Relaxed structures from a DFT study of a free-standing (100) film of 6 cation layers cut from β (C2/m) Ga2O3; indexed on a 12.2 × 3.0 × 5.8 Å cell, 2×1 cell, bare

They can include metastable forms, forms that only their symmetry keeps from distorting, and reference structures, such as a clean host or a free molecule. Many lattices were held, and may come from another functional. Learned potentials proposed many of the starting structures, and made any amorphous part.

A film (24 Ga and 36 O atoms), relaxed in r2SCAN+rVV10:
60
Lattice="6.0842 0 0 0 5.8131 0 0 0 29.9" pbc="T T F"
O 1.509 1.623 6.982
O 4.551 1.623 6.982
O 1.509 4.132 6.999
O 4.551 4.132 6.999
Ga 3.031 2.875 7.252
Ga 6.073 2.875 7.252
Ga 1.508 5.788 7.863
Ga 4.55 5.788 7.863
O 3.029 5.799 8.928
O 6.071 5.799 8.928
O 3.028 2.856 9.148
O 6.07 2.856 9.148
Ga 1.507 2.89 10.171
Ga 4.549 2.89 10.171
Ga 3.027 5.711 10.877
Ga 6.069 5.711 10.877
O 1.506 4.508 11.019
O 4.548 4.508 11.019
O 1.505 1.268 11.073
O 4.547 1.268 11.073
O 3.025 0.112 12.905
O 6.067 0.112 12.905
O 3.025 2.709 12.963
O 6.067 2.709 12.963
Ga 1.504 1.486 13.079
Ga 4.546 1.486 13.079
Ga 3.023 4.318 13.851
Ga 6.065 4.318 13.851
O 1.502 4.352 14.891
O 4.544 4.352 14.891
O 1.503 1.38 15.008
O 4.545 1.38 15.008
Ga 3.024 1.414 16.048
Ga 6.066 1.414 16.048
Ga 1.503 4.246 16.819
Ga 4.545 4.246 16.819
O 3.023 3.023 16.935
O 6.065 3.023 16.935
O 3.023 5.62 16.994
O 6.065 5.62 16.994
O 1.502 4.461 18.826
O 4.544 4.461 18.826
O 1.503 1.22 18.881
O 4.545 1.22 18.881
Ga 3.024 0.017 19.023
Ga 6.066 0.017 19.023
Ga 1.503 2.838 19.728
Ga 4.545 2.838 19.728
O 3.024 2.873 20.752
O 6.066 2.872 20.752
O 3.024 5.742 20.972
O 6.066 5.742 20.972
Ga 1.503 5.755 22.037
Ga 4.546 5.755 22.037
Ga 3.025 2.856 22.648
Ga 6.067 2.856 22.648
O 1.503 1.598 22.901
O 4.545 1.598 22.901
O 1.503 4.107 22.918
O 4.546 4.107 22.918
